Relaxed structures: amorphous SiO2/HfO2 with an oxide layer of 75% Ba and 25% Tl

Each slab has the added oxide between SiO2 below and HfO2 above. Learned potentials melted, quenched and relaxed it. DFT then relaxed only its middle, for up to 12 steps.

A slab (Ba6Hf24O103Si24Tl2), relaxed in r2SCAN:
159
Lattice="10.5 0 0 0 10.5 0 0 0 29" pbc="T T F"
O 8.869 8.301 5.005
O 10.175 5.834 5.126
O 0.759 0.532 5.262
O 0.396 3.266 5.308
O 6.502 7.397 5.252
O 6.655 10.052 5.255
O 6.299 2.237 5.391
O 8.28 4 5.406
O 0.887 8.255 5.566
Si 7.415 8.677 5.649
Si 10.03 7.358 5.692
Si 9.808 4.388 5.8
O 5.803 4.938 5.804
Si 6.811 3.659 5.998
Si 0.844 1.93 6.113
Si 6.358 0.833 6.236
Si 0.954 9.727 6.248
Si 6.037 6.415 6.447
O 2.39 1.992 6.676
O 2.43 9.941 6.916
O 4.859 0.7 6.952
O 7.738 0.859 7.135
O 4.779 7.23 7.089
O 10.222 1.77 7.312
O 9.678 7.114 7.256
O 7.6 8.695 7.291
O 10.159 9.803 7.27
Si 3.263 0.778 7.386
O 9.866 4.404 7.415
O 6.827 3.411 7.594
O 7.197 6.24 7.606
Si 9.21 0.554 7.782
Si 8.287 7.394 8.024
O 2.878 5.903 8.156
O 4.265 3.652 8.413
Si 3.914 7.117 8.432
Si 5.825 3.236 8.876
O 1.578 3.829 8.925
Si 10.463 4.248 8.933
O 2.982 0.935 8.982
Si 3.023 4.526 9.014
O 3.25 8.454 9.028
O 5.774 1.615 9.204
O 8.971 0.091 9.32
O 5.017 6.668 9.585
O 8.361 7.873 9.556
O 9.782 2.989 9.8
O 10.175 5.56 9.779
O 6.257 3.984 10.197
Si 9.112 9.228 10.252
Si 3.656 8.953 10.523
O 5.071 9.774 10.467
Si 5.402 0.874 10.566
Si 2.606 0.999 10.553
O 3.307 5.046 10.606
O 0.039 8.784 10.702
O 1.282 1.738 11.026
Si 4.43 6.212 11.042
Ba 7.897 5.666 11.094
O 2.563 9.971 11.122
O 4.022 1.59 11.21
Si 10.292 2.409 11.235
O 3.615 7.623 11.48
O 8.111 9.521 11.521
O 6.574 1.145 11.634
Ba 0.943 6.746 11.669
O 9.257 1.359 11.911
O 5.423 5.877 12.2
Si 7.941 0.443 12.29
O 0.049 3.633 12.272
Ba 5.627 3.426 12.82
O 8.078 3.803 13.285
O 9.675 5.875 13.33
Si 9.62 4.263 13.539
O 7.585 0.31 13.826
O 10.221 3.673 14.916
O 5.129 2.304 15.145
Tl 7.916 6.625 15.203
Tl 1.15 8.853 15.246
Ba 5.323 10.154 15.159
Ba 1.737 2.089 15.64
Ba 8.336 2.062 15.582
O 6.399 4.538 15.989
O 3.097 10.207 16.02
O 10.289 0.145 16.122
Si 5.066 3.586 16.125
O 3.575 4.257 16.119
O 5.253 3.259 17.724
O 5.176 8.704 17.74
O 1.336 3.558 17.798
O 8.548 3.553 17.846
O 8.511 6.053 17.835
O 1.387 8.841 17.78
O 8.383 8.839 17.839
O 5.051 0.68 17.922
O 8.274 0.85 17.95
O 1.419 6.064 17.901
O 1.571 0.888 17.98
O 4.94 5.867 18.018
Hf 3.185 10.034 18.046
Hf 10.165 10.102 18.036
Hf 3.087 4.847 18.104
Hf 6.787 4.755 18.191
Hf 10.208 4.764 18.3
Hf 6.724 9.927 18.443
Hf 4.986 2.087 19.421
Hf 1.485 2.21 19.448
O 3.277 3.333 19.439
Hf 4.959 7.369 19.38
Hf 8.496 7.442 19.403
Hf 1.45 7.49 19.388
Hf 8.471 2.202 19.454
O 3.245 8.545 19.485
O 10.197 8.562 19.602
O 6.728 3.333 19.667
O 10.224 3.364 19.746
O 10.197 0.833 19.786
O 6.776 6.041 19.824
O 6.719 8.536 19.833
O 3.267 0.812 19.86
O 6.697 0.804 19.946
O 10.196 6.044 19.874
O 3.165 6.06 19.857
O 4.968 1.948 21.54
O 1.464 1.953 21.541
O 8.473 1.952 21.544
O 4.97 7.198 21.55
O 8.475 7.201 21.549
O 1.468 7.203 21.553
O 1.471 4.676 21.749
O 4.968 4.672 21.738
O 8.473 4.675 21.744
O 1.472 9.923 21.741
O 4.973 9.921 21.735
O 8.476 9.923 21.738
Hf 3.223 0.538 22.02
Hf 6.724 0.539 22.024
Hf 10.223 0.542 22.027
Hf 3.221 5.79 22.036
Hf 6.72 5.789 22.03
Hf 10.222 5.792 22.037
Hf 1.47 3.2 23.131
Hf 4.968 3.2 23.126
Hf 8.47 3.203 23.131
Hf 1.473 8.457 23.136
Hf 4.974 8.454 23.13
Hf 8.475 8.455 23.131
O 3.218 1.907 23.492
O 6.72 1.908 23.497
O 10.22 1.91 23.501
O 3.223 7.161 23.507
O 6.725 7.159 23.501
O 10.222 7.162 23.511
O 3.222 4.349 23.563
O 6.717 4.349 23.553
O 10.22 4.351 23.563
O 3.225 9.604 23.554
O 6.724 9.601 23.552
O 10.224 9.606 23.558

A slab (Ba6Hf24O103Si24Tl2), relaxed in r2SCAN:
159
Lattice="10.5 0 0 0 10.5 0 0 0 30" pbc="T T F"
O 4.819 0.511 5.495
O 5.513 8.206 5.647
O 2.461 5.691 5.659
O 10.147 10.12 5.735
O 2.208 0.648 5.823
O 3.628 3.132 5.849
O 5.112 5.533 5.836
O 7.657 6.452 5.8
O 1.726 8.403 5.762
O 7.354 10.024 5.763
O 10.402 6.494 6.029
Si 5.764 9.775 6.09
Si 3.611 1.467 6.172
Si 6.106 6.777 6.239
Si 1.202 9.896 6.242
Si 3.704 4.766 6.262
Si 1.471 6.856 6.297
Si 8.765 9.824 6.58
Si 8.962 6.721 6.771
O 8.879 8.307 7.176
O 5.441 9.821 7.697
O 8.666 0.412 7.769
O 3.866 1.414 7.772
O 6.324 6.992 7.844
O 1.096 9.805 7.846
O 8.414 3.063 7.917
O 3.632 4.993 7.882
O 1.766 6.825 7.906
O 8.94 5.704 8.051
Si 5.03 0.634 8.589
O 6.371 1.542 8.639
Si 7.987 1.631 8.566
Si 3.048 6.274 8.727
Si 8.961 4.293 8.847
O 4.09 7.516 8.925
O 0.837 1.532 9.12
O 0.04 3.918 9.208
Si 5.641 7.191 9.258
Si 0.931 10.431 9.316
O 2.663 3.321 9.763
O 5.689 5.683 9.838
Si 1.095 2.906 9.903
O 4.698 0.083 10.052
O 8.487 1.464 10.109
O 10.111 9.894 10.075
O 7.972 4.333 10.18
O 2.535 5.941 10.244
O 6.44 8.195 10.195
O 2.181 10.158 10.293
O 5.396 3.316 10.628
Si 6.431 4.589 10.713
Si 9.063 0.224 11.004
Si 3.784 3.212 10.953
Si 3.474 0.189 11.092
O 8.711 7.167 11.312
Si 7.522 8.174 11.432
O 3.504 1.749 11.54
O 0.752 2.867 11.491
O 7.909 9.758 11.581
Si 2.996 5.911 11.826
O 4.361 6.798 11.949
O 3.499 4.334 12.083
O 9.775 0.858 12.29
O 6.495 5.141 12.261
Ba 10.026 5.393 12.416
O 3.539 9.945 12.517
Si 0.305 1.99 12.841
O 6.609 7.805 12.79
O 1.869 6.242 12.879
Si 5.648 6.472 12.901
O 1.566 1.14 13.423
Si 2.889 0.245 13.84
O 10.099 3.012 13.819
O 4.03 1.212 14.441
O 5.199 6.124 14.365
Ba 5.356 3.455 14.724
O 2.523 9.63 14.938
Ba 5.871 9.587 15.005
Tl 10.457 9.738 15.249
Ba 2.946 6.881 15.704
Ba 9.184 2.5 16.344
Tl 8.964 6.527 16.311
O 6.118 1.221 16.44
O 0.538 7.878 16.584
Ba 3.111 1.133 16.939
O 4.877 4.46 16.86
O 10.266 4.727 16.909
O 4.923 8.179 16.851
O 0.489 0.875 17
Hf 6.351 1.103 18.377
O 7.266 3.109 18.38
O 2.117 3.276 18.388
O 7.085 9.581 18.372
O 1.925 6.281 18.465
Hf 0.678 7.976 18.516
O 1.944 9.7 18.521
O 8.479 1.004 18.58
Hf 5.71 4.367 18.579
O 6.649 6.288 18.605
Hf 5.735 8.182 18.587
Hf 0.449 4.603 18.733
O 10.202 2.728 18.86
O 9.67 6.686 18.898
Hf 0.308 0.774 18.98
O 4.764 2.432 19.009
O 4.69 10.264 18.982
O 9.945 9.397 19.24
O 4.242 4.808 19.927
O 4.251 7.867 19.944
Hf 3.105 3.018 20.016
Hf 8.519 2.706 20.093
Hf 8.095 6.154 20.12
Hf 3.145 9.688 20.082
Hf 8.255 9.996 20.122
O 9.438 4.587 20.195
Hf 2.968 6.309 20.177
O 2.088 1.094 20.337
O 7.259 8.093 20.547
O 6.933 1.098 20.572
O 6.943 4.521 20.595
O 1.738 4.614 20.603
O 1.734 8.043 20.555
O 9.642 1.034 20.726
O 2.924 2.822 22.218
O 8.176 2.822 22.236
O 2.919 6.321 22.218
O 8.172 6.326 22.236
O 2.925 9.835 22.219
O 8.18 9.832 22.237
O 0.394 2.822 22.423
O 5.651 2.824 22.428
O 0.391 6.321 22.419
O 5.646 6.326 22.422
O 0.397 9.824 22.424
O 5.652 9.827 22.428
Hf 1.511 1.074 22.705
Hf 6.766 1.075 22.722
Hf 1.508 4.572 22.702
Hf 6.762 4.575 22.718
Hf 1.506 8.073 22.701
Hf 6.761 8.075 22.719
Hf 4.171 2.824 23.809
Hf 9.428 2.82 23.819
Hf 4.17 6.324 23.807
Hf 9.426 6.32 23.818
Hf 4.174 9.827 23.807
Hf 9.431 9.822 23.819
O 0.078 1.071 24.239
O 2.88 1.079 24.18
O 5.32 1.074 24.241
O 8.134 1.075 24.198
O 0.073 4.571 24.237
O 2.877 4.575 24.175
O 5.316 4.577 24.236
O 8.13 4.573 24.192
O 0.073 8.069 24.234
O 2.877 8.076 24.17
O 5.316 8.075 24.238
O 8.131 8.075 24.192

A slab (Ba6Hf24O103Si24Tl2), relaxed in r2SCAN:
159
Lattice="10.5 0 0 0 10.5 0 0 0 29" pbc="T T F"
O 3.032 5.545 5.014
O 1.016 7.548 5.048
O 3.666 2.724 5.09
O 10.329 9.98 5.239
O 8.821 7.913 5.315
O 6.169 8.656 5.439
O 4.324 0.111 5.475
O 1.853 0.997 5.622
O 9.912 2.078 5.735
O 6.963 6.157 5.679
Si 2.386 6.914 5.696
O 3.54 8.05 5.676
Si 10.304 8.427 5.717
Si 3.625 4.202 5.78
Si 3.38 1.358 5.942
Si 7.364 7.682 5.982
Si 4.714 9.126 6.02
Si 0.332 0.782 6.057
O 5.187 4.408 6.147
O 7.902 3.769 6.167
O 10.488 4.592 6.459
Si 6.7 4.818 6.524
Si 9.413 3.357 6.602
O 2.556 3.998 7.003
O 1.871 6.428 7.179
O 10.494 8.426 7.347
Si 1.29 4.928 7.415
O 3.558 1.579 7.549
O 7.48 7.823 7.582
O 4.841 9.188 7.621
O 0.295 0.471 7.661
O 6.757 5.049 8.136
O 9.469 2.91 8.163
Si 10.331 9.633 8.436
O 4.723 3.605 8.763
O 8.753 9.734 8.83
O 0.936 4.626 8.937
Si 4.038 2.088 8.974
Si 7.711 8.506 9.014
Si 4.928 9.669 9.176
O 4.958 0.784 9.379
Si 6.158 4.153 9.363
Si 10.194 3.647 9.485
O 6.347 9.052 9.704
O 0.653 9.253 9.738
O 2.786 2.376 9.888
O 6.961 2.871 9.938
O 8.325 7.311 9.88
O 3.709 9.001 10.027
O 9.293 4.827 10.178
O 0.34 2.567 10.485
Ba 3.167 5.824 10.563
O 5.95 5.158 10.655
Si 9.119 6.307 10.85
Si 1.855 2.681 11.22
O 10.494 7.12 11.23
Si 0.32 8.767 11.26
Si 6.801 2.3 11.494
O 7.786 1.063 11.719
Si 3.375 8.924 11.671
O 5.212 2.023 11.755
O 2.028 4.152 11.756
O 9.544 9.512 11.863
O 1.763 8.988 11.954
O 8.107 6.06 12.097
Si 6.712 5.156 12.168
O 2.538 1.611 12.253
O 3.929 7.566 12.263
O 4.24 10.138 12.298
O 7.18 3.605 12.419
Si 8.978 0.384 12.706
Si 4.078 1.234 12.685
O 10.123 1.351 13.055
O 5.872 5.771 13.343
Ba 6.373 8.5 13.494
O 8.166 10.296 13.968
O 4.403 1.378 14.211
Ba 3.754 6.74 15.291
Tl 3.38 3.145 15.398
Ba 7.52 4.804 15.446
Tl 10.487 7.195 15.397
Ba 0.183 1.091 15.453
Ba 6.474 0.939 15.712
O 5.631 8.537 15.795
O 1.881 8.274 15.921
O 8.994 2.947 16.071
O 5.519 3.481 16.067
O 3.808 7.368 17.695
O 7.411 7.367 17.734
O 0.45 2.097 17.806
O 3.68 2.152 17.786
O 0.063 7.364 17.769
O 0.149 9.901 17.759
O 3.757 9.869 17.812
O 7.331 9.935 17.811
O 7.168 2.133 17.884
O 0.332 4.606 17.874
O 7.32 4.633 17.862
O 3.659 4.682 17.882
Hf 5.557 8.574 17.905
Hf 2.041 8.584 17.956
Hf 9.073 3.256 18.056
Hf 5.485 3.369 18.143
Hf 8.976 8.583 18.323
Hf 2.022 3.349 18.371
Hf 0.305 0.707 19.366
Hf 3.763 0.701 19.352
Hf 7.211 0.754 19.394
Hf 0.221 5.98 19.366
Hf 7.288 5.999 19.363
Hf 3.784 6.06 19.354
O 1.99 7.124 19.41
O 5.553 7.146 19.447
O 9.051 1.819 19.499
O 5.439 1.879 19.611
O 2.036 1.889 19.744
O 1.974 9.844 19.737
O 5.536 9.846 19.741
O 5.509 4.645 19.794
O 9.032 4.608 19.792
O 8.998 7.155 19.75
O 1.995 4.647 19.891
O 9.012 9.857 19.872
O 0.255 0.51 21.497
O 3.762 0.512 21.491
O 7.265 0.506 21.5
O 0.251 5.757 21.497
O 3.761 5.757 21.493
O 7.257 5.756 21.497
O 0.255 3.233 21.685
O 3.758 3.235 21.686
O 7.256 3.228 21.686
O 0.26 8.485 21.688
O 3.764 8.487 21.676
O 7.266 8.482 21.688
Hf 2.006 4.353 21.978
Hf 5.51 4.353 21.98
Hf 9.005 4.352 21.978
Hf 2.013 9.604 21.974
Hf 5.516 9.605 21.975
Hf 9.012 9.605 21.986
Hf 0.258 1.768 23.077
Hf 3.76 1.77 23.075
Hf 7.258 1.768 23.081
Hf 0.256 7.019 23.077
Hf 3.759 7.022 23.07
Hf 7.258 7.017 23.078
O 2.014 0.48 23.442
O 5.51 0.481 23.444
O 2.007 5.732 23.443
O 5.51 5.731 23.449
O 9.007 5.728 23.449
O 9.013 0.479 23.457
O 2.007 2.921 23.505
O 5.507 2.922 23.51
O 9.006 2.92 23.506
O 2.013 8.171 23.5
O 5.507 8.172 23.5
O 9.009 8.17 23.513

A slab (Ba6Hf24O103Si24Tl2), relaxed in r2SCAN:
159
Lattice="10.5 0 0 0 10.5 0 0 0 30" pbc="T T F"
O 9.397 2.346 5.422
O 8.346 4.826 5.429
O 0.727 4.237 5.455
Si 9.644 3.925 5.824
O 1.41 1.772 5.892
O 10.32 10.194 5.913
O 6.551 6.678 6.035
O 3.377 3.662 6.099
Si 10.37 1.303 6.208
Si 1.814 3.294 6.302
O 2.364 9.515 6.417
Si 7.235 5.285 6.545
O 4.699 8.564 6.641
O 6.019 4.172 6.69
Si 0.819 9.331 6.867
O 4.219 6.012 6.96
Si 5.361 7.169 7.027
Si 4.443 4.417 7.083
O 0.429 7.787 7.196
O 9.6 4.135 7.411
Si 3.451 9.07 7.545
O 9.992 1.498 7.789
O 1.483 3.366 7.9
O 7.773 5.666 8.055
O 2.749 7.837 8.383
O 0.869 9.965 8.368
Si 0.24 4.218 8.529
Si 1.226 7.245 8.544
O 4.053 10.207 8.548
O 4.112 3.984 8.608
O 0.948 5.666 8.641
O 5.928 7.349 8.555
Si 10.428 0.563 9.043
O 8.873 0.035 9.125
Si 7.348 6.81 9.164
O 5.631 1.678 9.43
O 8.255 8.137 9.416
Si 5.044 0.183 9.741
O 10.219 3.655 9.944
O 0.637 7.696 9.998
Si 8.007 9.607 10.074
O 6.383 9.809 10.066
Si 4.13 4.19 10.201
O 7.873 2.693 10.332
O 0.432 0.798 10.531
O 5.721 4.136 10.534
Si 6.307 2.63 10.566
O 7.425 6.159 10.63
O 3.531 5.595 10.735
O 3.467 2.94 11.047
O 4.116 0.317 11.085
Si 9.146 3.303 11.11
Si 0.583 6.923 11.42
O 8.65 10.059 11.537
O 1.085 5.345 11.601
Si 9.976 0.522 11.872
Si 4.136 1.712 11.969
O 5.773 2.084 12.029
O 9.601 7.058 12.01
O 9.572 2.117 12.139
O 8.815 4.547 12.063
Si 2.617 5.828 12.083
Si 8.245 6.103 12.051
O 2.006 7.41 12.182
O 0.278 10.489 13.097
O 7.328 6.388 13.285
O 3.468 1.548 13.382
O 3.215 5.192 13.38
Ba 1.222 3.155 13.78
Ba 2.419 9.486 13.851
Ba 5.743 4.731 14.137
Ba 8.248 0.399 15.311
O 10.236 1.978 15.388
O 7.247 2.793 15.571
O 1.125 8.208 15.575
O 2.346 2.807 16.061
Tl 8.566 7.075 16.206
Ba 4.709 1.776 16.314
Tl 4.852 8.009 16.391
Si 7.711 3.919 16.637
O 9.133 4.707 16.562
O 6.463 5.004 16.602
O 6.072 10.086 16.727
O 2.17 10.417 16.663
Si 0.993 9.218 16.773
Hf 0.901 1.79 16.871
O 10.091 10.087 16.883
Ba 2.609 4.894 17.795
O 0.452 3.264 18.198
O 4.715 3.478 18.321
O 7.739 3.478 18.254
O 1.149 8.714 18.33
O 4.678 6.308 18.448
O 0.53 6.141 18.478
O 7.925 8.831 18.548
O 4.317 8.88 18.528
O 7.936 0.851 18.568
O 4.341 0.881 18.653
O 7.895 6.072 18.678
O 0.901 0.795 18.794
Hf 9.583 4.832 18.792
Hf 6.083 4.911 18.85
Hf 6.178 10.048 18.804
Hf 2.715 10.107 19.05
Hf 9.532 10.087 18.974
O 2.572 3.33 19.993
Hf 7.823 2.224 20.118
Hf 4.373 2.363 20.071
Hf 0.933 7.316 20.106
Hf 4.356 7.444 20.118
Hf 7.897 7.476 20.143
Hf 0.87 2.334 20.162
O 9.547 3.414 20.284
O 6.127 8.607 20.277
O 9.744 8.594 20.278
O 6.184 3.449 20.363
O 2.598 8.667 20.401
O 6.168 0.871 20.497
O 2.634 6.169 20.515
O 2.659 0.89 20.617
O 9.562 0.862 20.581
O 6.109 6.11 20.587
O 9.64 6.075 20.592
O 0.873 2.018 22.231
O 4.379 2.014 22.228
O 7.879 2.016 22.229
O 0.871 7.269 22.243
O 4.378 7.266 22.24
O 7.88 7.268 22.242
O 0.881 4.743 22.436
O 4.381 4.741 22.432
O 7.882 4.741 22.434
O 0.88 9.99 22.429
O 4.38 9.987 22.426
O 7.881 9.988 22.429
Hf 2.63 0.603 22.712
Hf 6.132 0.602 22.712
Hf 9.63 0.606 22.714
Hf 2.631 5.855 22.726
Hf 6.133 5.854 22.725
Hf 9.63 5.859 22.729
Hf 0.881 3.267 23.818
Hf 4.381 3.265 23.814
Hf 7.882 3.265 23.817
Hf 0.879 8.522 23.824
Hf 4.38 8.521 23.821
Hf 7.881 8.52 23.823
O 2.63 1.973 24.182
O 6.13 1.972 24.184
O 9.629 1.973 24.189
O 2.634 4.413 24.248
O 6.131 4.412 24.247
O 9.632 4.414 24.25
O 2.628 7.226 24.196
O 6.129 7.225 24.197
O 9.628 7.226 24.204
O 2.632 9.668 24.243
O 6.129 9.668 24.244
O 9.631 9.669 24.246

A slab (Ba6Hf24O103Si24Tl2), relaxed in r2SCAN:
159
Lattice="10.5 0 0 0 10.5 0 0 0 30" pbc="T T F"
O 9.19 0.723 5.486
O 6.332 1.3 5.466
O 3.861 0.31 5.629
O 1.359 10.039 5.712
O 3.289 8.157 5.893
O 3.444 5.372 6.045
Si 7.74 1.018 6.24
Si 4.929 1.329 6.319
Si 2.856 9.693 6.275
Si 10.483 0.13 6.357
O 4.402 2.863 6.399
Si 3.821 6.833 6.672
O 5.456 6.79 6.689
O 1.947 3.514 7.045
Si 3.469 4.04 6.995
O 7.414 4.981 6.959
O 7.447 10.14 7.022
O 8.003 7.577 7.055
O 0.426 1.409 7.228
O 7.867 2.301 7.227
O 9.841 3.925 7.193
O 9.927 9.384 7.231
Si 6.879 6.454 7.383
Si 0.567 2.962 7.619
Si 8.284 3.799 7.654
Si 8.409 9.022 7.66
O 5.157 0.792 7.853
O 3.045 9.826 7.905
O 3.082 6.84 8.15
O 3.98 4.497 8.5
O 5.314 8.679 8.673
Si 4.472 10.071 8.679
O 6.716 6.516 9.003
O 0.556 2.949 9.237
O 8.104 3.951 9.246
Si 3.375 5.756 9.268
O 8.279 9.181 9.252
Si 5.626 7.504 9.787
O 5.545 2.937 9.875
O 1.993 5.238 9.863
O 4.205 0.475 10.042
Si 1.502 3.725 10.302
O 4.457 6.416 10.257
Si 7.062 3.39 10.447
O 10.205 7.175 10.372
Si 4.335 2.042 10.577
O 2.848 2.825 10.592
Si 9.12 8.472 10.56
O 5.702 8.3 11.17
O 9.858 9.741 11.236
O 7.433 2.025 11.342
O 0.464 4.381 11.407
O 7.162 4.521 11.544
Si 0.302 6.085 11.513
O 8.107 7.85 11.696
O 4.828 1.984 12.121
O 1.639 6.684 12.22
Si 6.372 1.556 12.55
O 6.432 10.432 12.529
O 9.643 6.031 12.641
Si 5.428 9.161 12.567
O 3.89 9.681 12.588
Ba 5.655 5.817 12.843
Si 10.254 9.971 12.815
O 1.364 9.899 12.874
Si 8.749 7.316 13.129
O 9.777 0.81 13.528
Ba 8.976 3.385 13.518
O 9.693 8.585 13.586
Si 2.711 9.62 13.707
Si 2.125 6.588 13.808
O 5.663 8.214 13.806
O 6.666 2.218 13.968
O 3.426 5.639 13.965
O 7.88 6.697 14.304
O 2.601 8.085 14.308
Tl 1.977 3.689 14.505
O 0.994 5.989 14.759
O 2.88 0.105 14.959
Tl 7.754 9.951 15.274
Ba 0.545 0.825 16.018
Ba 4.7 7.236 16.034
Ba 4.757 1.415 16.091
Ba 9.677 6.531 16.321
O 9.565 3.632 16.36
O 2.793 3.558 16.654
O 9.76 9.147 16.712
O 5.819 9.457 16.703
O 5.205 5.539 18.171
O 3.978 0.163 18.348
Hf 9.527 3.565 18.274
O 0.795 2.395 18.352
O 7.673 2.555 18.412
O 7.82 7.845 18.427
O 7.953 10.38 18.428
Hf 2.417 3.714 18.527
O 1.037 7.796 18.484
O 4.305 8.051 18.523
O 0.947 10.316 18.482
O 4.465 2.881 18.624
Hf 9.619 9.129 18.641
Hf 6.202 9.236 18.584
O 0.496 4.974 18.749
O 8.157 5.067 18.797
Hf 6.23 3.985 18.996
Hf 2.626 9.248 18.993
O 2.823 5.384 19.675
Hf 4.503 6.522 19.881
O 6.026 0.157 20.048
Hf 0.807 1.187 20.041
Hf 7.863 1.21 19.984
Hf 4.314 1.331 19.99
Hf 1.061 6.504 19.953
Hf 7.753 6.611 20.021
O 9.622 0.009 20.262
O 9.646 7.494 20.344
O 2.528 2.595 20.374
O 9.584 2.583 20.375
O 6.137 7.883 20.407
O 2.595 0.055 20.479
O 6.155 2.6 20.53
O 6.132 5.316 20.496
O 2.664 7.797 20.506
O 0.874 1.416 22.122
O 4.371 1.417 22.124
O 7.873 1.416 22.123
O 0.875 6.667 22.127
O 4.372 6.666 22.128
O 7.87 6.668 22.127
O 0.872 3.938 22.315
O 4.372 3.938 22.32
O 7.873 3.938 22.318
O 0.872 9.187 22.318
O 4.375 9.19 22.317
O 7.871 9.188 22.321
Hf 2.621 2.82 22.608
Hf 6.122 2.821 22.608
Hf 9.622 2.82 22.608
Hf 2.623 8.07 22.611
Hf 6.121 8.069 22.614
Hf 9.622 8.07 22.612
Hf 0.873 0.155 23.704
Hf 4.374 0.155 23.705
Hf 7.873 0.153 23.706
Hf 0.873 5.403 23.706
Hf 4.371 5.404 23.709
Hf 7.872 5.404 23.707
O 2.621 1.444 24.081
O 6.123 1.438 24.075
O 9.622 1.44 24.077
O 6.123 4.249 24.137
O 2.619 4.253 24.135
O 9.623 4.25 24.135
O 2.622 6.694 24.083
O 6.119 6.689 24.083
O 9.622 6.691 24.081
O 2.623 9.504 24.134
O 6.121 9.498 24.142
O 9.623 9.5 24.138

A slab (Ba6Hf24O103Si24Tl2), relaxed in r2SCAN:
159
Lattice="10.5 0 0 0 10.5 0 0 0 30" pbc="T T F"
O 3.067 4.83 5.463
O 4.667 7.1 5.531
O 5.625 4.54 5.583
O 2.52 8.545 5.658
O 5.421 1.825 5.844
O 1.335 2.779 5.873
O 0.708 10.421 5.915
Si 4.436 5.567 5.977
O 0.04 7.7 5.993
O 4.965 9.688 5.976
O 9.241 5.176 6.104
O 7.597 3.036 6.342
Si 4.02 8.399 6.267
O 3.071 0.876 6.364
Si 5.995 3.208 6.448
Si 1.106 8.886 6.376
Si 1.522 1.25 6.478
Si 2.011 4.146 6.505
Si 4.64 0.647 6.609
Si 10.241 6.297 6.771
O 1.077 5.396 6.959
Si 8.636 4.002 7.073
O 4.352 5.691 7.598
O 9.753 3.099 7.814
O 2.792 3.655 7.858
O 3.855 8.33 7.897
O 1.115 1.322 8.023
O 5.402 3.393 7.972
O 1.316 8.785 8.002
O 5.012 0.699 8.194
O 7.817 4.798 8.229
O 9.558 6.74 8.19
Si 4.153 4.334 8.457
Si 10.461 2.067 8.832
Si 2.661 8.774 8.919
Si 8.626 5.834 9.159
O 9.317 1.052 9.434
O 3.009 10.209 9.538
Si 4.54 0.206 9.627
O 4.342 4.528 10.018
O 9.597 4.848 9.977
O 0.607 2.782 10.121
O 2.143 7.764 10.104
O 7.771 6.657 10.247
O 5.37 9.454 10.235
O 8.329 9.26 10.368
O 0.433 9.772 10.523
Si 9.432 10.414 10.587
O 4.595 1.418 10.716
Ba 6.621 3.612 11.038
Si 0.033 4.039 11.008
O 10.018 7.369 11.047
Si 0.832 8.274 11
Si 8.323 7.9 11.325
O 1.217 4.768 11.743
Si 5.544 9.029 11.805
Ba 3.404 5.767 12.007
O 6.694 7.964 11.966
O 9.199 0.474 12.103
O 9.427 3.391 12.05
Si 4.412 1.032 12.306
O 4.12 8.427 12.4
O 1.56 8.399 12.461
O 2.99 0.296 12.633
O 5.603 10.465 12.603
O 8.875 8.436 12.887
O 4.662 2.416 13.04
O 7.53 4.888 13.096
Si 2.83 9.216 13.123
Si 9.075 9.979 13.447
Si 8.865 4.019 13.506
Ba 0.786 2.083 13.874
O 4.278 4.686 14.179
O 8.455 2.651 14.294
O 10.134 4.639 14.274
O 10.347 10.135 14.328
O 7.759 10.39 14.281
Si 4.375 3.111 14.592
Ba 0.415 7.003 14.735
O 2.745 9.017 14.668
O 3.056 2.421 15.188
Tl 6.396 5.295 15.204
O 5.812 2.828 15.34
Hf 7.367 1.434 15.496
Tl 4.115 7.725 16.038
Ba 7.76 8.543 16.132
O 6.09 0.298 16.574
O 2.245 6.563 16.574
O 9.37 6.94 16.723
O 8.791 1.269 16.847
Ba 2.517 0.865 17.376
Hf 2.455 5.955 18.358
Hf 9.15 6.057 18.4
O 4.173 9.643 18.356
O 4.058 4.595 18.474
O 7.575 4.606 18.478
O 0.52 5.059 18.509
O 7.255 7.093 18.477
O 7.643 9.668 18.475
O 0.406 10.212 18.511
Hf 5.806 0.364 18.563
O 4.244 7.05 18.6
Hf 9.1 0.646 18.675
O 4.606 1.879 18.863
Hf 5.789 5.838 19.079
O 7.262 1.604 19.377
O 2.039 2.478 19.427
O 1.975 7.571 19.496
O 9.627 2.405 19.555
O 9.468 7.53 19.759
Hf 3.823 3.289 19.963
Hf 7.762 3.381 20.042
Hf 0.609 3.711 20.035
Hf 3.965 8.548 19.996
Hf 0.583 8.931 20.041
Hf 7.553 8.428 20.071
O 5.791 9.799 20.43
O 5.825 4.32 20.479
O 9.275 4.743 20.546
O 2.347 4.783 20.535
O 5.846 7.201 20.531
O 2.367 9.846 20.574
O 9.221 9.956 20.552
O 0.562 3.468 22.169
O 4.059 3.466 22.17
O 7.559 3.467 22.169
O 0.561 8.718 22.167
O 4.06 8.716 22.168
O 7.561 8.717 22.166
O 0.562 0.745 22.362
O 4.062 0.744 22.363
O 7.561 0.743 22.361
O 0.562 5.994 22.363
O 4.061 5.992 22.365
O 7.562 5.993 22.361
Hf 2.31 4.88 22.654
Hf 5.811 4.88 22.654
Hf 9.312 4.88 22.653
Hf 2.311 10.131 22.652
Hf 5.811 10.13 22.651
Hf 9.312 10.131 22.65
Hf 7.562 7.466 23.749
Hf 0.562 2.216 23.752
Hf 4.062 2.215 23.753
Hf 7.561 2.215 23.752
Hf 0.562 7.467 23.752
Hf 4.062 7.466 23.753
O 2.308 3.511 24.129
O 5.811 3.512 24.128
O 9.311 3.509 24.125
O 2.309 8.761 24.126
O 5.812 8.761 24.125
O 9.31 8.76 24.123
O 2.312 1.069 24.176
O 5.811 1.07 24.176
O 9.311 1.069 24.175
O 2.311 6.319 24.178
O 5.813 6.321 24.175
O 9.312 6.319 24.177
